Relaxed point defects in TaON (C2/m)

Each is one defect in a periodic cell, named by the atoms that it adds and removes. Nearby atoms may have rearranged, and its site needn't be the most stable one. Unless it was free, the lattice is the bulk crystal's, which may come from another functional.

One O vacancy (N24O23Ta24, charge +2), loosely relaxed in r2SCAN:
71
Lattice="4.4983 -5.7859 6.3982 4.4983 5.7859 6.3982 -8.564 -5.7859 6.416" pbc="T T T"
O 3.152 -3.858 5.023
O 3.102 -0.002 5.035
O 3.152 3.855 5.023
Ta 0.824 -3.855 5.142
Ta -2.935 -3.838 5.111
O -3.361 -1.927 5.063
N 1.422 -1.935 5.42
N 1.421 1.932 5.421
N -5.092 -3.852 5.46
N -1.041 -3.867 5.542
N -1.017 -0.001 5.496
Ta 0.897 -0.002 5.459
N -5.465 -5.787 7.322
N 3.519 -5.788 7.293
N -3.019 -3.861 7.294
N 3.505 -1.971 7.27
N 3.506 1.969 7.271
Ta -7.623 -5.786 7.402
N 1.052 -3.865 7.352
N 1.064 -0.001 7.377
Ta 1.633 -5.788 7.664
Ta -4.892 -3.864 7.674
Ta -1.126 -3.858 7.739
Ta 1.652 -2.003 7.71
O -0.676 -1.92 7.745
Ta 5.404 -1.941 7.735
Ta -1.185 -0.001 7.719
Ta 5.405 1.941 7.735
Ta 1.653 2 7.71
O -0.67 -5.787 7.752
O -4.845 -7.692 9.574
O -1.232 -7.721 9.648
O 1.697 -5.786 9.562
O -4.845 -3.883 9.574
O -1.231 -3.855 9.648
O 1.685 -1.916 9.585
O 5.282 -1.906 9.642
O -1.263 -0.002 9.629
O 1.685 1.914 9.585
O 5.283 1.901 9.642
Ta 8.016 -0.001 11.401
Ta -4.971 -7.724 11.479
Ta 1.561 -5.787 11.467
O 1.137 -3.862 11.461
Ta -4.971 -3.85 11.479
Ta 1.563 -1.95 11.51
Ta 5.322 -1.934 11.54
Ta -1.083 -0.001 11.501
O 1.086 -0.001 11.451
Ta -1.211 -7.721 11.55
Ta -1.211 -3.853 11.55
N -3.083 -7.742 11.944
N -0.61 -5.787 11.858
N -3.082 -3.832 11.944
N -0.595 -1.936 11.859
N 3.457 -1.921 11.94
N -3.063 0.001 11.879
N 5.955 -0.002 11.853
N 1.456 -5.787 13.669
N 1.479 -1.928 13.692
N -1.02 -7.731 13.765
N -1.02 -3.844 13.765
N 5.549 -1.924 13.751
Ta -0.437 -5.787 14.024
O -2.754 -5.787 14.145
O 3.822 -3.869 14.143
Ta -0.394 -1.924 14.073
Ta 3.372 -1.931 14.137
O -2.766 -9.707 14.288
O -2.765 -1.867 14.289
O -0.355 -5.787 15.942

One N vacancy (N23O24Ta24, charge -3), loosely relaxed in r2SCAN:
71
Lattice="4.4983 -5.7859 6.3982 4.4983 5.7859 6.3982 -8.564 -5.7859 6.416" pbc="T T T"
Ta 0.861 0.001 1.291
O 0.904 0.002 3.211
O 3.172 -3.85 5.044
O 3.173 3.851 5.046
Ta -2.934 -3.865 5.12
Ta 0.84 -3.874 5.195
O -3.376 -1.951 5.181
Ta 0.882 0.001 5.156
O 3.211 0.001 5.158
N -1.006 -0.002 5.314
N -5.121 -3.932 5.472
N -1.043 -3.872 5.498
N 1.46 -1.938 5.46
N 1.46 1.939 5.461
N 3.494 -5.783 7.312
N -3.041 -3.959 7.305
N 3.521 -1.979 7.331
N 3.521 1.979 7.334
N 1.024 -3.864 7.361
N 1.135 0.001 7.383
Ta -1.121 0 7.465
Ta -4.969 -3.893 7.599
O -0.714 -1.926 7.639
Ta 1.643 -1.923 7.672
Ta 5.413 -1.943 7.749
Ta 1.642 1.923 7.672
Ta 5.412 1.944 7.747
O -0.668 -5.785 7.781
Ta 1.599 -5.785 7.767
Ta -1.147 -3.853 7.795
O -1.185 -0.001 9.525
O -4.882 -7.584 9.563
O 1.612 -5.786 9.61
O -4.884 -3.985 9.563
O 1.625 -1.988 9.579
O 1.622 1.992 9.579
O -1.236 -7.809 9.661
O -1.237 -3.762 9.661
O 5.335 -1.974 9.651
O 5.335 1.969 9.652
Ta -1.184 0 11.357
O 1.154 0.001 11.376
Ta -4.966 -7.715 11.456
Ta -4.967 -3.855 11.455
Ta 1.564 -1.92 11.518
N -0.686 -5.785 11.641
O 1.122 -3.833 11.576
Ta 5.338 -1.91 11.595
Ta -1.189 -7.711 11.652
Ta 1.51 -5.786 11.672
Ta -1.189 -3.859 11.652
N 5.93 0.001 11.815
N -0.621 -1.853 11.871
N 3.455 -1.913 11.896
N -3.053 -0.002 11.897
N -3.082 -7.733 11.951
N -3.083 -3.838 11.953
N 1.457 -1.825 13.703
N -0.975 -7.764 13.82
N 1.441 -5.785 13.827
N -0.975 -3.806 13.819
N 5.522 -1.921 13.758
Ta -0.46 -5.785 13.918
O 3.784 -3.859 14.037
Ta -0.47 -1.892 13.998
O -2.688 -9.683 14.114
O -2.809 -5.786 14.127
O -2.689 -1.888 14.117
Ta 3.352 -1.931 14.194
O -0.421 -5.785 15.951
Ta -0.46 -5.785 17.809

One Ta vacancy (N24O24Ta23, charge -5), loosely relaxed in r2SCAN:
71
Lattice="4.4983 -5.7859 6.3982 4.4983 5.7859 6.3982 -8.564 -5.7859 6.416" pbc="T T T"
Ta 0.924 -0.001 1.486
O 0.818 0.001 3.225
O 3.229 -3.883 5.035
Ta -2.939 -3.837 5.017
O 3.228 3.88 5.034
O -3.398 -1.92 5.121
Ta 3.489 -1.898 5.073
O 3.514 -0.002 5.053
Ta 3.488 1.893 5.075
Ta 0.863 -3.847 5.179
N -5.09 -3.867 5.439
N -1.043 -3.844 5.509
N 1.504 -2.003 5.523
N 1.504 2 5.523
N -1.098 -0.002 5.58
N 3.513 -5.787 7.278
N -3.027 -3.865 7.298
N 3.518 -1.891 7.318
N 3.518 1.888 7.317
N -5.495 -5.787 7.381
N 1.006 -3.887 7.374
Ta 1.612 -1.872 7.541
Ta -1.048 -0.001 7.492
Ta 1.612 1.87 7.544
Ta -4.904 -3.875 7.645
O -0.765 -5.787 7.731
Ta 1.648 -5.787 7.677
Ta -1.124 -3.855 7.719
O -0.716 -1.947 7.723
Ta 5.408 -1.94 7.709
N 1.065 -0.001 7.665
Ta 5.408 1.939 7.709
O -4.896 -7.742 9.558
O -1.241 -7.713 9.644
O 1.618 -5.787 9.57
O -1.24 -3.862 9.645
O -4.897 -3.831 9.558
O 1.677 -2.076 9.558
O 5.338 -1.92 9.641
O -1.222 -0.001 9.607
O 5.337 1.915 9.641
O 1.677 2.076 9.559
Ta 1.56 -1.952 11.413
Ta -1.206 -0.001 11.447
O 1.173 -0.001 11.41
Ta 1.599 -5.787 11.542
O 1.102 -3.868 11.519
Ta -1.24 -7.718 11.571
Ta -1.241 -3.856 11.572
Ta 5.361 -1.943 11.578
N -0.591 -1.921 11.837
N -3.06 -0.002 11.832
N -3.091 -7.793 11.938
N -0.679 -5.787 11.867
N -3.091 -3.78 11.938
N 3.455 -1.943 11.907
N 5.915 -0.002 11.86
N -0.989 -7.723 13.749
N -0.99 -3.85 13.748
N 1.471 -1.922 13.696
N 1.444 -5.786 13.761
N 5.504 -1.9 13.772
Ta -0.405 -1.912 14.041
O -2.709 -9.625 14.126
O -2.759 -5.787 14.119
Ta -0.411 -5.787 14.054
O 3.783 -3.841 14.122
O -2.711 -1.948 14.129
Ta 3.375 -1.933 14.116
O -0.471 -5.786 15.955
Ta -0.446 -5.789 17.91

One Ta vacancy (N24O24Ta23, charge -4, atomic moments summing to 0.7 μB), loosely relaxed in r2SCAN:
71
Lattice="4.4983 -5.7859 6.3982 4.4983 5.7859 6.3982 -8.564 -5.7859 6.416" pbc="T T T"
Ta 0.926 -0.001 1.517
O 0.818 -0.001 3.257
O 3.206 -3.883 5.048
Ta -2.946 -3.846 5.023
O 3.205 3.879 5.049
O -3.389 -1.929 5.089
Ta 3.513 -1.899 5.065
O 3.482 -0.002 5.068
Ta 3.512 1.895 5.066
Ta 0.852 -3.851 5.17
N -5.089 -3.866 5.445
N -1.041 -3.838 5.504
N 1.505 -1.989 5.54
N 1.504 1.986 5.54
N -1.11 -0.001 5.595
N 3.519 -5.788 7.282
N -3.029 -3.863 7.291
N 3.533 -1.932 7.324
N 3.533 1.93 7.324
N -5.496 -5.787 7.394
N 1.001 -3.9 7.381
Ta 1.644 -1.966 7.524
Ta -1.118 0 7.505
Ta 1.644 1.965 7.525
Ta -4.902 -3.878 7.644
N 1.083 -0.001 7.572
O -0.77 -5.787 7.731
Ta 1.655 -5.787 7.673
Ta -1.133 -3.852 7.728
O -0.709 -1.94 7.717
Ta 5.423 -1.946 7.713
Ta 5.423 1.944 7.713
O 1.649 -1.978 9.543
O 1.65 1.978 9.543
O -4.886 -7.75 9.562
O -1.245 -7.722 9.644
O 1.628 -5.786 9.566
O -1.244 -3.853 9.644
O -4.886 -3.822 9.562
O 5.34 -1.92 9.643
O -1.159 -0.001 9.607
O 5.341 1.916 9.643
Ta 1.552 -1.942 11.42
O 1.169 -0.001 11.441
Ta 1.586 -5.787 11.523
O 1.109 -3.859 11.487
Ta -1.202 -0.001 11.453
Ta -1.236 -7.718 11.569
Ta -1.236 -3.857 11.57
Ta 5.35 -1.937 11.568
N -0.591 -1.922 11.843
N -3.056 -0.003 11.818
N -3.088 -7.785 11.938
N -0.674 -5.787 11.859
N -3.088 -3.788 11.938
N 3.457 -1.949 11.902
N 5.904 -0.002 11.863
N -0.988 -7.724 13.745
N 1.423 -5.786 13.749
N -0.988 -3.85 13.745
N 1.469 -1.925 13.689
N 5.499 -1.888 13.779
Ta -0.404 -1.91 14.041
O -2.709 -9.629 14.14
O -2.757 -5.787 14.121
Ta -0.438 -5.787 14.063
O 3.789 -3.847 14.116
O -2.708 -1.945 14.141
Ta 3.365 -1.935 14.126
O -0.483 -5.788 15.959
Ta -0.442 -5.788 17.916

One interstitial O atom (N24O25Ta24, charge -2), loosely relaxed in r2SCAN:
73
Lattice="4.4983 -5.7859 6.3982 4.4983 5.7859 6.3982 -8.564 -5.7859 6.416" pbc="T T T"
Ta 0.659 0.087 1.345
O 0.942 -0.113 3.273
O 3.075 3.77 4.703
O 3.19 -3.889 5.091
Ta -2.932 -3.848 5.107
O -3.364 -1.932 5.143
Ta 0.854 -0.015 5.141
O 3.171 -0.011 5.089
Ta 0.858 -3.858 5.185
N -5.092 -3.842 5.463
N -1.024 -3.84 5.52
N 1.443 -1.942 5.476
N -1.032 0.002 5.502
N 1.42 1.928 5.456
N 3.567 5.004 6.951
N -3.01 -3.868 7.286
N 3.525 -1.86 7.273
N 3.518 1.96 7.266
N -5.534 -5.765 7.36
N 1.055 -3.836 7.361
N 1.041 0.009 7.369
Ta 1.941 -5.672 7.737
Ta -4.914 -3.873 7.678
Ta -1.106 -3.858 7.736
Ta 1.658 -1.911 7.682
Ta -1.105 0.018 7.747
Ta 1.641 1.968 7.659
Ta 5.421 2.001 7.736
O -0.715 -5.762 7.763
O -0.69 -1.917 7.754
Ta 5.415 -1.894 7.772
O 3.509 -4.671 8.355
O -4.857 -7.706 9.588
O 1.522 -5.949 9.592
O -4.759 -4.011 9.561
O 1.668 -1.893 9.588
O 1.674 1.951 9.577
O -1.214 -7.721 9.664
O -1.231 -3.826 9.655
O 5.205 -1.832 9.661
O -1.264 0.006 9.661
O 5.321 1.909 9.659
O 1.142 -3.844 11.446
Ta -4.964 -7.754 11.508
Ta 1.56 -5.78 11.484
Ta -4.984 -3.88 11.473
Ta 1.552 -1.909 11.517
O 1.143 0.015 11.471
Ta -1.195 -7.696 11.583
Ta -1.206 -3.828 11.569
Ta 5.34 -1.922 11.597
Ta -1.249 0.051 11.599
N -3.067 -7.704 11.934
N -0.608 -5.764 11.85
N -3.08 -3.811 11.928
N -0.618 -1.902 11.864
N 3.456 -1.914 11.94
N 5.988 0.011 11.91
N -3.102 0.2 11.967
N 1.496 -5.762 13.668
N 1.48 -1.891 13.703
N -0.98 -7.696 13.777
N -0.99 -3.825 13.759
N 5.556 -1.91 13.758
Ta -0.388 -5.761 14.062
Ta -0.418 -1.873 14.073
Ta 3.417 -1.879 14.148
O -2.655 -9.577 14.189
O -2.685 -5.75 14.153
O 3.808 -3.842 14.152
O -2.709 -1.9 14.181
O -0.247 -5.801 15.932
Ta -0.494 -5.898 17.873

One interstitial N atom (N25O24Ta24, charge +3), loosely relaxed in r2SCAN:
73
Lattice="4.4983 -5.7859 6.3982 4.4983 5.7859 6.3982 -8.564 -5.7859 6.416" pbc="T T T"
Ta 0.915 0.064 1.373
O 0.77 0.242 3.31
N -1.057 -1.873 3.357
N -0.909 -1.268 4.285
O -3.392 -1.917 5.049
Ta -2.962 -3.863 5.136
O 3.191 -3.855 5.092
Ta 1.226 0.04 5.113
O 3.154 0.04 5.076
O 3.167 3.922 5.086
Ta 0.819 -3.87 5.21
Ta 3.619 2.064 5.152
N -5.112 -3.831 5.534
N 1.475 -1.925 5.456
N 1.448 1.996 5.493
N -1.057 -3.878 5.569
N 0.827 0.032 7.206
N 3.506 -5.752 7.347
N -3.031 -3.811 7.328
N 3.494 -1.833 7.331
N 3.495 1.888 7.332
N -5.485 -5.747 7.443
N 1.033 -3.796 7.394
Ta 1.61 -5.739 7.723
O -0.741 -1.876 7.744
Ta 1.592 -1.894 7.682
Ta 1.59 1.969 7.696
O -0.681 -5.747 7.823
Ta -4.893 -3.79 7.764
Ta -1.146 -3.822 7.779
Ta 5.403 -1.873 7.781
Ta 5.405 1.972 7.797
Ta -1.159 0.038 7.966
O 1.639 -5.642 9.613
O 1.591 -1.773 9.579
O 1.563 1.831 9.594
O -4.825 -7.659 9.654
O -1.248 -7.713 9.695
O -4.839 -3.837 9.659
O -1.239 -3.784 9.698
O 5.31 -1.846 9.688
O 5.325 1.893 9.698
O -1.363 0.031 9.779
Ta 1.187 -5.747 11.49
O 1.179 -3.795 11.484
Ta 1.565 -1.882 11.51
Ta -4.937 -7.779 11.557
Ta -1.222 -7.76 11.591
Ta -1.237 -3.721 11.598
Ta 5.318 -1.875 11.588
O 1.092 0.03 11.555
Ta 8.112 0.034 11.581
Ta -1.187 0.036 11.729
N -0.669 -5.734 11.825
N -0.596 -1.882 11.927
N 5.943 0.031 11.927
N -3.07 -7.727 12.011
N -3.078 -3.699 12.019
N 3.453 -1.873 11.968
N -3.071 0.04 12.049
N 1.571 -5.746 13.515
N 1.478 -1.884 13.726
N -0.952 -7.647 13.801
N -0.968 -3.824 13.803
N 5.546 -1.903 13.824
O -2.695 -9.571 14.203
O -2.598 -5.738 14.172
Ta -0.38 -5.74 14.187
O 3.765 -3.837 14.152
Ta -0.374 -1.901 14.155
Ta 3.363 -1.885 14.177
O -2.742 -1.877 14.309
O -0.192 -5.749 16.032

One interstitial N atom (N25O24Ta24, charge -3), loosely relaxed in r2SCAN:
73
Lattice="4.4983 -5.7859 6.3982 4.4983 5.7859 6.3982 -8.564 -5.7859 6.416" pbc="T T T"
N -0.995 -0.726 1.078
O 0.851 0.015 3.209
Ta -2.936 -3.837 5.096
O 3.112 -3.806 5.05
O -3.366 -1.913 5.107
Ta 0.848 0.017 5.05
O 3.159 0.017 5.061
O 3.112 3.84 5.05
Ta 0.838 -3.842 5.161
N -5.084 -3.832 5.477
N -1.045 -3.819 5.514
N 1.432 -1.894 5.461
N -1.04 0.017 5.509
N 1.434 1.928 5.46
N -2.999 -3.853 7.288
N 0.993 -3.8 7.345
N 3.526 -1.893 7.295
N 3.526 1.925 7.296
N -5.408 -5.77 7.401
N 1.055 0.016 7.386
N 3.504 -5.029 7.481
Ta -7.652 -5.77 7.552
Ta 1.64 -1.894 7.648
Ta 1.639 1.926 7.647
Ta 1.617 -5.769 7.651
Ta -4.884 -3.854 7.69
Ta 5.435 -1.93 7.728
Ta -1.128 0.017 7.729
O -0.662 -5.77 7.764
Ta -1.102 -3.832 7.755
O -0.712 -1.908 7.75
O -4.802 -7.688 9.592
O 1.586 -5.77 9.606
O -4.799 -3.85 9.593
O 1.654 -1.934 9.569
O 5.284 -1.941 9.638
O -1.143 0.018 9.642
O 1.655 1.969 9.569
O 5.285 1.977 9.639
O -1.223 -7.708 9.667
O -1.225 -3.834 9.667
Ta -4.978 -7.715 11.511
Ta 1.551 -5.77 11.505
Ta -4.979 -3.823 11.511
O 1.13 -3.839 11.502
Ta 1.563 -1.916 11.495
O 1.182 0.016 11.463
Ta -1.182 -7.677 11.601
Ta -1.182 -3.861 11.601
Ta 5.337 -1.91 11.558
Ta -1.17 0.017 11.581
N -0.612 -5.77 11.849
N -3.038 0.016 11.797
Ta 8.063 0.017 11.832
N -3.067 -7.696 11.945
N -3.067 -3.842 11.947
N -0.589 -1.92 11.875
N 3.454 -1.934 11.911
N 5.827 0.017 11.853
N 1.472 -5.768 13.743
N 5.49 -1.952 13.743
N 1.499 -1.902 13.685
N -0.966 -7.682 13.784
N -0.965 -3.858 13.784
O -2.614 -9.6 14.134
Ta -3.129 -3.826 14.144
O 3.788 -3.845 14.147
O -2.612 -1.938 14.132
Ta -0.387 -1.9 14.088
O -2.698 -5.77 14.187
Ta 3.395 -1.921 14.154
Ta -0.404 -5.769 14.257
O -0.409 -5.769 16.085

One interstitial N atom (N25O24Ta24, charge +2, atomic moments summing to 0.7 μB), loosely relaxed in r2SCAN:
73
Lattice="4.4983 -5.7859 6.3982 4.4983 5.7859 6.3982 -8.564 -5.7859 6.416" pbc="T T T"
Ta 0.875 -0.049 1.286
O 0.77 0.046 3.197
Ta -2.913 -3.831 4.875
O 3.083 -3.831 5.048
O 3.152 0.023 5.006
O 3.152 3.888 5.007
Ta 0.814 -3.831 5.082
O -3.334 -1.922 5.083
Ta 0.829 0.006 5.094
N 1.406 -1.916 5.431
N 1.426 1.955 5.407
N -1.031 0.013 5.526
N -4.959 -3.831 5.556
N -1.107 -3.832 5.675
N 3.507 -5.828 7.225
N 3.507 -1.835 7.225
N 3.518 1.954 7.215
N -5.55 -5.794 7.349
N 1.056 0.04 7.312
N 1.1 -3.831 7.382
Ta 1.637 1.955 7.509
Ta 1.654 -5.828 7.659
N -3.049 -4.436 7.736
Ta -5.242 -3.831 7.71
N -3.046 -3.246 7.71
Ta 1.653 -1.834 7.658
Ta 5.374 -1.826 7.684
Ta -1.105 0.039 7.725
O -0.599 -5.796 7.798
Ta -0.809 -3.832 7.759
O -0.6 -1.867 7.797
O -4.876 -7.707 9.55
O 1.78 1.954 9.47
O -1.177 -7.768 9.649
O 1.713 -5.792 9.558
O -4.88 -3.827 9.553
O -1.192 -3.831 9.645
O 1.712 -1.865 9.558
O 5.268 -1.923 9.595
O -1.175 0.102 9.649
O 5.16 1.955 9.618
O 1.15 -3.83 11.44
Ta -4.977 -7.691 11.458
Ta 1.579 -5.757 11.475
Ta -4.966 -3.83 11.476
Ta -1.178 -3.83 11.542
Ta 1.58 -1.904 11.475
Ta 5.328 -1.882 11.492
O 1.165 0.047 11.487
Ta -1.177 -7.684 11.55
Ta -1.177 0.023 11.551
N -0.591 -5.77 11.838
N -0.591 -1.891 11.838
N 5.905 0.041 11.829
N -3.069 -7.728 11.9
N -3.064 -3.829 11.91
N 3.467 -1.888 11.925
N -3.069 0.067 11.901
N -1.052 -7.653 13.747
N 1.493 -5.766 13.683
N -0.993 -3.831 13.733
N 1.493 -1.897 13.683
N 5.555 -1.916 13.71
Ta -0.381 -5.747 14.048
Ta -0.381 -1.914 14.048
O -2.734 -9.617 14.145
Ta -3.164 -3.83 14.088
O 3.835 -3.831 14.107
Ta 3.393 -1.916 14.124
O -2.747 -5.735 14.159
O -2.746 -1.925 14.16
O -0.377 -5.74 15.948
Ta -0.478 -5.756 17.856

One interstitial Ta atom (N24O24Ta25, charge +5), loosely relaxed in r2SCAN:
73
Lattice="4.4983 -5.7859 6.3982 4.4983 5.7859 6.3982 -8.564 -5.7859 6.416" pbc="T T T"
Ta 0.934 0.005 1.388
O 0.811 0.057 3.26
O 3.176 -3.852 5.009
O 3.178 -0.013 5.012
Ta -2.916 -3.867 5.066
O -3.448 -1.931 5.1
O 3.318 3.856 5.062
Ta 0.827 -3.877 5.157
Ta 0.827 0.013 5.158
Ta 3.639 1.799 5.317
N 1.458 -1.932 5.424
N -5.139 -3.851 5.482
N -1.046 -3.86 5.512
N -1.046 -0.003 5.512
N 1.436 1.947 5.459
N 3.504 -5.741 7.306
N -3.009 -3.976 7.254
N 1.013 -3.869 7.343
N 3.429 -1.933 7.281
N 1.013 0.006 7.342
N 3.504 1.88 7.305
N -5.516 -5.825 7.386
Ta -4.866 -4.013 7.489
Ta 1.582 -5.771 7.689
Ta -1.12 -3.875 7.701
O -0.714 -1.931 7.73
Ta 1.539 -1.931 7.668
Ta -1.118 0.012 7.7
Ta 1.582 1.909 7.689
O -0.672 -5.806 7.763
Ta 5.432 1.92 7.785
O 1.651 -1.929 9.548
O -4.804 -7.715 9.555
O -1.304 -7.717 9.63
O 1.662 -5.83 9.565
O -1.315 -3.857 9.612
O -4.879 -3.713 9.582
O 5.623 -1.932 9.643
O -1.315 -0.008 9.611
O 1.662 1.967 9.565
O 5.306 1.866 9.657
Ta -5.017 -7.719 11.413
O 1.062 -3.868 11.41
Ta 1.499 -1.931 11.448
O 1.061 0.006 11.411
Ta -1.155 -7.716 11.452
Ta 1.582 -5.781 11.464
Ta -1.198 -3.836 11.47
Ta -1.197 -0.027 11.469
Ta 5.253 -1.931 11.709
Ta 8.137 0.122 11.717
N -3.059 -7.717 11.947
N -0.641 -5.797 11.882
N -0.638 -1.931 11.851
N 3.402 -1.931 11.901
N 5.932 -0.023 11.858
N -3.047 -3.869 11.963
N -3.046 0.009 11.963
N 1.456 -1.932 13.64
N 1.49 -5.672 13.652
N 5.513 -1.932 13.731
N -1.017 -3.824 13.784
Ta -3.299 -7.716 13.903
N -0.904 -7.718 13.943
Ta -0.366 -5.636 13.891
Ta -0.401 -1.931 14.049
O -2.714 -9.614 14.14
O -2.717 -5.82 14.14
Ta 3.32 -1.932 14.097
O 3.826 -3.842 14.162
O -2.742 -1.931 14.205
Ta -1.067 -7.717 15.896
O -0.379 -5.936 15.979

One interstitial Ta atom (N24O24Ta25, charge +4, atomic moments summing to 0.8 μB), loosely relaxed in r2SCAN:
73
Lattice="4.4983 -5.7859 6.3982 4.4983 5.7859 6.3982 -8.564 -5.7859 6.416" pbc="T T T"
Ta 0.933 0.004 1.373
O 0.812 0.044 3.256
O 3.159 -3.846 5.027
O 3.16 -0.016 5.027
Ta -2.927 -3.867 5.072
O -3.446 -1.931 5.084
O 3.315 3.855 5.095
Ta 0.821 -3.878 5.154
Ta 0.821 0.015 5.154
Ta 3.629 1.811 5.283
N 1.449 -1.931 5.433
N -5.128 -3.863 5.455
N -1.05 -3.868 5.512
N -1.05 0.006 5.512
N 1.43 1.944 5.455
N 3.501 -5.729 7.304
N -3.021 -3.916 7.252
N 1.009 -3.869 7.346
N 3.431 -1.931 7.296
N 1.009 0.006 7.346
N 3.501 1.865 7.304
N -5.525 -5.817 7.375
Ta -4.89 -3.958 7.524
Ta 1.59 -5.767 7.687
Ta -1.135 -3.872 7.707
O -0.708 -1.931 7.725
Ta 1.536 -1.931 7.666
Ta -1.134 0.01 7.707
Ta 1.59 1.904 7.688
O -0.687 -5.804 7.762
Ta 5.431 1.918 7.771
O 1.649 -1.93 9.55
O -4.819 -7.717 9.558
O -1.306 -7.717 9.634
O 1.654 -5.833 9.563
O -4.801 -3.763 9.606
O -1.311 -3.843 9.618
O 5.678 -1.932 9.637
O -1.311 -0.022 9.618
O 1.655 1.972 9.563
O 5.31 1.88 9.654
Ta -5.022 -7.717 11.418
O 1.082 -3.866 11.42
O 1.082 0.004 11.42
Ta -1.154 -7.717 11.466
Ta 1.571 -5.782 11.47
Ta -1.199 -3.845 11.489
Ta 1.5 -1.931 11.451
Ta -1.199 -0.018 11.49
Ta 5.262 -1.931 11.704
Ta 8.128 0.113 11.682
N -3.068 -7.716 11.945
N -0.63 -5.785 11.854
N -0.623 -1.931 11.85
N 3.41 -1.931 11.899
N 5.928 -0.02 11.853
N -3.053 -3.877 11.962
N -3.053 0.018 11.962
N 1.453 -1.931 13.65
N 1.478 -5.733 13.65
N 5.516 -1.931 13.727
N -1.027 -3.832 13.774
Ta -3.293 -7.718 13.908
N -0.91 -7.717 13.864
Ta -0.391 -5.691 13.922
Ta -0.414 -1.931 14.043
O -2.726 -9.614 14.142
O -2.726 -5.821 14.143
Ta 3.318 -1.931 14.102
O 3.812 -3.845 14.161
O -2.756 -1.931 14.191
Ta -1.011 -7.717 15.887
O -0.302 -5.885 16.005

O in place of one Ta atom (N24O25Ta23, charge +1), loosely relaxed in r2SCAN:
72
Lattice="4.4983 -5.7859 6.3982 4.4983 5.7859 6.3982 -8.564 -5.7859 6.416" pbc="T T T"
Ta 0.915 0.004 1.396
O 0.738 0.019 3.163
O 3.143 -3.875 5.03
O -3.329 -1.934 5.048
O 0.271 -0.097 5.023
O 3.458 0.003 5.036
O 3.13 3.876 5.023
Ta -2.952 -3.864 5.061
Ta 3.555 -1.886 5.068
Ta 3.559 1.888 5.063
Ta 0.836 -3.865 5.155
N -0.849 -0.162 5.216
N -5.091 -3.866 5.463
N -1.035 -3.837 5.514
N 1.51 -1.986 5.544
N 1.512 2.002 5.565
N 3.502 -5.787 7.252
N -3.018 -3.861 7.283
N 3.528 -1.899 7.313
N 3.529 1.891 7.319
N -5.471 -5.784 7.383
N 1.025 -3.86 7.389
N 0.944 -0.002 7.543
Ta 1.638 -1.913 7.619
Ta 1.637 1.901 7.623
Ta 1.636 -5.788 7.684
Ta -1.124 -3.859 7.732
Ta -4.882 -3.835 7.688
O -0.755 -1.905 7.656
Ta 5.425 -1.936 7.719
Ta 5.425 1.942 7.734
O -0.714 -5.786 7.785
Ta -1.124 -0.001 7.93
O -4.847 -7.766 9.577
O -1.228 -7.783 9.638
O 1.762 -5.784 9.584
O -4.849 -3.803 9.575
O -1.227 -3.788 9.642
O 1.616 -1.918 9.562
O 5.309 -1.92 9.632
O 1.609 1.939 9.566
O 5.314 1.914 9.642
O -1.261 0.003 9.735
O 1.203 -3.846 11.442
Ta -1.253 -7.787 11.547
Ta 1.238 -5.779 11.453
Ta 1.548 -1.908 11.456
Ta 5.332 -1.904 11.535
O 1.166 0.007 11.472
Ta 8.062 0.001 11.532
Ta -1.261 -3.775 11.553
N -0.656 -5.779 11.737
Ta -1.223 0.002 11.695
N -3.085 -7.81 11.946
N -3.09 -3.739 11.95
N -0.587 -1.916 11.859
N 3.465 -1.918 11.913
N -3.086 -0.004 11.936
N 5.908 0.002 11.88
N 1.546 -5.78 13.517
N -0.948 -7.688 13.72
N -0.95 -3.877 13.72
N 1.48 -1.921 13.679
N 5.523 -1.928 13.79
O 3.737 -3.883 14.043
O -2.669 -9.618 14.139
O -2.612 -5.783 14.133
Ta -0.371 -5.784 14.128
Ta -0.382 -1.946 14.091
Ta 3.376 -1.933 14.125
O -2.67 -1.947 14.152
O -0.217 -5.784 15.966

O in place of one Ta atom (N24O25Ta23, charge -1), loosely relaxed in r2SCAN:
72
Lattice="4.4983 -5.7859 6.3982 4.4983 5.7859 6.3982 -8.564 -5.7859 6.416" pbc="T T T"
Ta 0.93 0.024 1.475
O 0.809 0.058 3.225
O 3.188 -3.863 5.036
Ta -2.951 -3.84 5.008
O -3.448 -1.933 5.034
O 3.506 0.011 5.034
O 3.205 3.914 5.009
Ta 3.551 -1.872 5.079
N -0.994 -0.861 5.085
Ta 3.473 1.911 5.083
Ta 0.865 -3.853 5.16
O 0.086 -0.495 5.157
N -5.096 -3.866 5.466
N -1.03 -3.735 5.477
N 1.502 -1.987 5.507
N 1.494 2.008 5.507
N 3.523 -5.768 7.283
N -3.014 -3.852 7.275
N 3.523 -1.867 7.32
N 3.512 1.861 7.319
N -5.462 -5.776 7.409
N 1.021 -3.843 7.385
N 0.907 -0.005 7.543
Ta 1.605 1.889 7.538
Ta 1.63 -1.875 7.613
Ta 1.649 -5.77 7.664
Ta -4.872 -3.819 7.698
Ta -1.128 -3.831 7.726
O -0.785 -1.892 7.702
Ta 5.426 -1.913 7.727
Ta 5.411 1.952 7.715
O -0.731 -5.758 7.765
Ta -1.092 0.029 7.958
O 1.609 1.98 9.535
O -4.836 -7.767 9.577
O -1.248 -7.747 9.631
O 1.754 -5.775 9.58
O -4.849 -3.791 9.578
O -1.226 -3.788 9.641
O 1.638 -1.953 9.562
O 5.344 -1.855 9.637
O 5.346 1.897 9.637
O -1.299 0.038 9.752
Ta 1.231 -5.76 11.442
Ta -1.246 -7.784 11.542
O 1.24 -3.844 11.453
Ta 1.592 -1.899 11.453
O 1.197 0.023 11.46
Ta 8.098 0.021 11.546
Ta -1.293 -3.755 11.562
Ta 5.382 -1.931 11.565
N -0.665 -5.755 11.737
Ta -1.22 0.006 11.722
N -0.579 -1.907 11.857
N 3.48 -1.9 11.915
N -3.067 0.014 11.939
N 5.941 0.012 11.897
N -3.08 -7.8 11.958
N -3.108 -3.706 11.956
N 1.574 -5.776 13.49
N -0.933 -7.671 13.727
N -0.943 -3.866 13.714
N 1.483 -1.913 13.678
N 5.52 -1.907 13.79
O -2.6 -5.766 14.107
Ta -0.346 -5.771 14.119
O 3.719 -3.855 14.063
Ta -0.374 -1.941 14.092
Ta 3.386 -1.902 14.104
O -2.663 -9.592 14.15
O -2.679 -1.94 14.176
O -0.199 -5.748 15.956
